Relaxed surfaces of Sc6BaCaAu8Ge8 (P3)

Miller indices refer to the conventional cell with roughly a = 7.6 Å, c = 29.3 Å. A slab's termination, or an adsorbate's site, needn't be the most stable one. Unless it was free, the lattice is the bulk crystal's, which may come from another functional.

A (0001) slab (24 Au, 3 Ba, 3 Ca, 24 Ge and 18 Sc atoms), relaxed in r2SCAN with the first 46 atoms held:
72
Lattice="7.5527 0 0 -3.7764 6.5409 0 0 0 43.3561" pbc="T T F"
Sc 0 0 13.212
Sc 3.776 2.18 13.219
Sc 0 4.361 13.168
Au 1.26 2.212 14.498
Au -2.491 4.344 14.498
Au 1.231 6.526 14.498
Ge 2.431 0.053 15.18
Ge 6.291 2.079 15.18
Ge 2.607 4.409 15.18
Sc 0 0 16.77
Ca 3.776 2.18 16.904
Ba 0 4.361 16.899
Au 2.431 0.048 18.828
Au 6.296 2.081 18.828
Au 2.603 4.412 18.828
Ge 1.263 2.23 19.235
Ge -2.476 4.332 19.235
Ge 1.214 6.52 19.235
Sc 0 0 20.583
Sc 3.776 2.18 20.604
Sc 0 4.361 20.643
Au 5.041 0.004 21.991
Au 1.259 2.173 21.991
Au 5.029 4.364 21.991
Ge -1.259 2.183 22.696
Ge 2.516 4.359 22.696
Ge -1.256 6.54 22.696
Sc 0 0 24.103
Sc 3.776 2.18 24.107
Sc 0 4.361 24.102
Au -1.257 2.183 25.414
Au 2.514 4.36 25.414
Au -1.257 6.538 25.414
Ge 5.039 0.005 26.142
Ge 1.261 2.175 26.142
Ge 5.029 4.361 26.142
Sc 0 0 27.616
Sc 3.776 2.18 27.623
Sc 0 4.361 27.567
Au 1.263 2.22 28.885
Au -2.485 4.337 28.885
Au 1.222 6.525 28.885
Ge 2.421 0.054 29.555
Ge 6.295 2.07 29.555
Ge 2.612 4.417 29.555
Sc 0 0 31.329
Au 5.035 0 8.095
Au 1.259 2.18 8.095
Au -2.518 4.36 8.095
Ge 2.517 0.001 8.247
Ge -1.259 2.18 8.247
Ge 2.518 4.361 8.247
Sc 0 4.361 9.648
Sc 0 0 9.66
Sc 3.776 2.18 9.659
Au -1.257 2.183 11.017
Au 2.515 4.361 11.017
Au -1.257 6.538 11.017
Ge 5.037 0.004 11.765
Ge 1.261 2.177 11.765
Ge 5.031 4.36 11.765
Ca 3.776 2.18 31.329
Ba 0 4.361 31.259
Au 2.445 0.057 33.234
Au 6.281 2.089 33.234
Au 2.603 4.395 33.234
Ge 1.246 2.209 33.662
Ge -2.486 4.357 33.662
Ge 1.24 6.515 33.662
Sc 0 4.361 34.686
Ca 3.776 2.18 35.107
Ba 0 0 35.698

A (0001) slab (24 Au, 3 Ba, 3 Ca, 24 Ge and 18 Sc atoms), relaxed in r2SCAN with the first 45 atoms held:
72
Lattice="7.5527 0 0 -3.7764 6.5409 0 0 0 43.3712" pbc="T T F"
Sc 0 0 13.175
Sc 3.776 2.18 13.179
Sc 0 4.361 13.174
Au -1.257 2.183 14.486
Au 2.514 4.36 14.486
Au -1.257 6.538 14.486
Ge 5.039 0.005 15.214
Ge 1.261 2.175 15.214
Ge 5.029 4.361 15.214
Sc 0 4.361 16.639
Sc 0 0 16.688
Sc 3.776 2.18 16.695
Au 1.263 2.22 17.957
Au -2.485 4.337 17.957
Au 1.222 6.525 17.957
Ge 2.421 0.054 18.627
Ge 6.295 2.07 18.627
Ge 2.612 4.417 18.627
Sc 0 0 20.401
Ca 3.776 2.18 20.442
Ba 0 4.361 20.379
Au 2.415 0.071 22.298
Au 6.284 2.056 22.298
Au 2.63 4.414 22.298
Ge 1.27 2.303 22.727
Ge -2.417 4.289 22.727
Ge 1.147 6.489 22.727
Sc 0 4.361 24.367
Ba 0 0 24.528
Ca 3.776 2.18 24.519
Au 1.257 2.279 26.467
Au -2.431 4.313 26.467
Au 1.174 6.49 26.467
Ge 2.476 0.029 26.868
Ge 6.289 2.13 26.868
Ge 2.564 4.381 26.868
Sc 0 4.361 28.218
Sc 0 0 28.297
Sc 3.776 2.18 28.252
Au -1.259 2.192 29.609
Au 2.507 4.355 29.609
Au -1.249 6.535 29.609
Ge 5.041 0.006 30.336
Ge 1.261 2.172 30.336
Ge 5.027 4.363 30.336
Au 2.518 0 8.079
Au -1.259 2.18 8.079
Au 2.518 4.36 8.079
Ge 5.035 0 8.247
Ge 1.259 2.18 8.247
Ge -2.517 4.361 8.247
Sc 0 0 9.649
Sc 0 4.361 9.649
Sc 3.776 2.18 9.65
Au 5.035 0 11.019
Au 1.258 2.18 11.019
Au -2.517 4.361 11.019
Ge 2.518 0 11.765
Ge -1.259 2.18 11.765
Ge 2.518 4.36 11.765
Sc 0 0 31.676
Sc 3.776 2.18 31.729
Sc 0 4.361 31.761
Au 5.032 0.011 33.075
Au 1.27 2.177 33.075
Au 5.027 4.353 33.075
Ge -1.243 2.188 33.815
Ge 2.504 4.37 33.815
Ge -1.26 6.524 33.815
Sc 0 0 34.815
Ca 3.776 2.18 35.249
Ba 0 4.361 35.803
